Relaxed point defects in TiN (Fm-3m)

Each is one defect in a periodic cell, named by the atoms that it adds and removes. Nearby atoms may have rearranged, and its site needn't be the most stable one. Unless it was free, the lattice is the bulk crystal's, which may come from another functional.

P in place of one Ti atom (N36PTi35), relaxed in r2SCAN:
72
Lattice="0 -4.2324 8.4648 8.4648 0 4.2324 -4.2324 8.4648 0" pbc="T T T"
P 0 0 0
N -2.116 4.232 0
N 0.001 -0.001 1.921
Ti 2.138 0.005 2.127
N 4.232 0 2.116
Ti 0.004 2.129 2.13
N 2.116 2.122 2.115
Ti -2.117 4.224 2.119
N -0.001 4.234 2.107
Ti 2.116 4.232 2.116
N -2.113 6.346 2.119
Ti 0.009 6.346 2.115
N 0 -2.116 4.232
N 2.11 0.002 4.229
Ti 4.192 -0.002 4.223
N 6.544 0.001 4.232
Ti -2.116 2.116 4.232
N 0.002 2.11 4.233
Ti 2.122 2.123 4.229
N 4.236 2.11 4.235
Ti 6.338 2.138 4.237
N -2.126 4.233 4.231
Ti -0.006 4.239 4.226
N 2.123 4.232 4.235
Ti 4.242 4.192 4.23
Ti -2.113 6.35 4.241
Ti 2.104 6.335 4.237
N -0.002 6.358 4.232
N 4.233 6.544 4.234
Ti -0.002 -0.009 4.273
Ti 0.005 -2.105 6.327
N 2.122 -2.118 6.349
Ti 4.232 -2.116 6.349
Ti 2.123 -0.003 6.343
N 4.232 0.002 6.342
N -2.118 2.116 6.343
Ti -0.003 2.11 6.342
N 2.116 2.116 6.349
Ti -2.103 4.228 6.336
N 4.23 4.236 6.343
N 2.11 6.35 6.348
N 0.002 -0.003 6.355
Ti 6.335 0.004 6.361
Ti 4.236 2.122 6.355
N 6.35 2.116 6.355
N 0 4.23 6.355
Ti 2.109 4.236 6.355
Ti 4.227 6.338 6.37
Ti 4.235 4.242 8.424
N -0.001 -2.312 8.463
Ti 2.129 -2.103 8.46
N 4.234 -2.126 8.465
Ti 6.346 -2.117 8.456
Ti -0.009 0.041 8.467
N 2.11 0 8.463
Ti 4.239 -0.006 8.471
N 6.358 -0.001 8.467
Ti -2.105 2.095 8.46
N -0.003 2.122 8.462
Ti 2.11 2.109 8.468
N 4.23 2.123 8.465
N -2.312 4.231 8.466
Ti 0.041 4.235 8.474
N 2.122 4.23 8.468
Ti 4.224 -2.113 10.582
N 6.346 -2.113 10.578
N 4.233 -0.002 10.59
Ti 6.35 0.009 10.578
N 2.116 2.11 10.582
Ti 4.228 2.104 10.567
Ti 2.095 4.227 10.57
N 4.231 4.233 10.776
